Relaxed structures: P63mc CdBr2(0001) [4H polytype] on R-3m NiCl2(0001)

3 cells of CdBr2(0001) on 4 of NiCl2(0001), with [01-10] along [2-1-10]; the film is strained by −0.3% and −0.3% in the plane and +0.9% along its normal. The learned potential PET-MAD placed the film on the substrate, for up to three pairs of terminations. DFT then relaxed up to 6 Å on each side of the interface, with the rest of the substrate held and the rest of the film rigid, and the same atoms of each slab alone.

The interface (24 Br, 12 Cd, 32 Cl and 16 Ni atoms), relaxed in r2SCAN+rVV10:
84
Lattice="6.8919 0 0 -3.4459 5.9685 0 0 0 60.48" pbc="T T F"
Cl 0 1.99 7.619
Cl 3.446 1.99 7.619
Cl -1.723 4.974 7.619
Cl 1.723 4.974 7.619
Ni 0 0 8.938
Ni 3.446 0 8.938
Ni -1.723 2.984 8.938
Ni 1.723 2.984 8.938
Cl 1.723 0.995 10.257
Cl 5.169 0.995 10.257
Cl 0 3.979 10.257
Cl 3.446 3.979 10.257
Cl 0 0 13.317
Cl 3.446 0 13.317
Cl -1.723 2.984 13.317
Cl 1.723 2.984 13.317
Ni 1.723 0.995 14.636
Ni 5.169 0.995 14.636
Ni 0 3.979 14.636
Ni 3.446 3.979 14.636
Cl 0 1.99 15.955
Cl 3.446 1.99 15.955
Cl -1.723 4.974 15.955
Cl 1.723 4.974 15.955
Cl 1.723 0.995 19.016
Cl 5.169 0.995 19.016
Cl 0 3.979 19.016
Cl 3.446 3.979 19.016
Ni 0 1.99 20.335
Ni 3.446 1.99 20.335
Ni -1.723 4.974 20.335
Ni 1.723 4.974 20.335
Cl 0 0 21.654
Cl 3.446 0 21.654
Cl -1.723 2.984 21.654
Cl 1.723 2.984 21.654
Cl -0.001 1.989 24.716
Cl 3.447 1.992 24.715
Cl -1.725 4.973 24.715
Cl 1.725 4.973 24.715
Ni 3.446 0.001 26.031
Ni -1.723 2.987 26.036
Ni 1.725 2.983 26.035
Ni 3.443 5.967 26.036
Cl 1.719 0.988 27.352
Cl 5.165 1.001 27.355
Cl 0.008 3.981 27.351
Cl 3.446 3.978 27.364
Br 2.373 1.906 30.771
Br -1.091 3.884 30.772
Br 2.368 5.869 30.764
Cd 4.663 1.895 32.34
Cd 1.218 3.889 32.336
Cd -2.231 5.877 32.332
Br 0.07 1.895 33.9
Br 3.514 3.888 33.906
Br 0.066 5.875 33.903
Br 2.37 1.895 37.054
Br -1.075 3.885 37.054
Br 2.37 5.874 37.054
Cd 0.072 1.896 38.635
Cd 3.518 3.886 38.635
Cd 0.072 5.875 38.635
Br 4.667 1.897 40.214
Br 1.221 3.886 40.214
Br -2.224 5.876 40.214
Br 2.372 1.896 43.422
Br -1.074 3.886 43.422
Br 2.372 5.875 43.422
Cd 4.668 1.894 45.004
Cd 1.222 3.884 45.004
Cd -2.223 5.873 45.004
Br 0.073 1.895 46.58
Br 3.519 3.884 46.58
Br 0.073 5.874 46.58
Br 2.375 1.897 49.723
Br -1.071 3.887 49.723
Br 2.375 5.876 49.723
Cd 0.078 1.899 51.29
Cd 3.524 3.889 51.29
Cd 0.078 5.878 51.29
Br 4.671 1.899 52.861
Br 1.225 3.889 52.861
Br -2.22 5.878 52.861

The strained slab of P63mc CdBr2(0001) [4H polytype] alone (24 Br and 12 Cd atoms), relaxed in r2SCAN+rVV10:
36
Lattice="6.8919 0 0 -3.4459 5.9685 0 0 0 35.84" pbc="T T F"
Br 2.369 1.895 6.864
Br -1.077 3.884 6.864
Br 2.369 5.874 6.864
Cd 4.667 1.895 8.435
Cd 1.221 3.885 8.435
Cd -2.225 5.874 8.435
Br 0.072 1.893 10.001
Br 3.518 3.882 10.001
Br 0.072 5.872 10.001
Br 2.371 1.895 13.169
Br -1.075 3.884 13.169
Br 2.371 5.874 13.169
Cd 0.073 1.896 14.75
Cd 3.519 3.886 14.75
Cd 0.073 5.875 14.75
Br 4.668 1.896 16.329
Br 1.222 3.886 16.329
Br -2.224 5.875 16.329
Br 2.373 1.896 19.537
Br -1.073 3.885 19.537
Br 2.373 5.875 19.537
Cd 4.669 1.894 21.118
Cd 1.223 3.884 21.118
Cd -2.223 5.873 21.118
Br 0.073 1.895 22.695
Br 3.519 3.884 22.695
Br 0.073 5.874 22.695
Br 2.376 1.897 25.838
Br -1.07 3.886 25.838
Br 2.376 5.876 25.838
Cd 0.079 1.899 27.405
Cd 3.525 3.889 27.405
Cd 0.079 5.878 27.405
Br 4.672 1.899 28.976
Br 1.226 3.888 28.976
Br -2.22 5.878 28.976
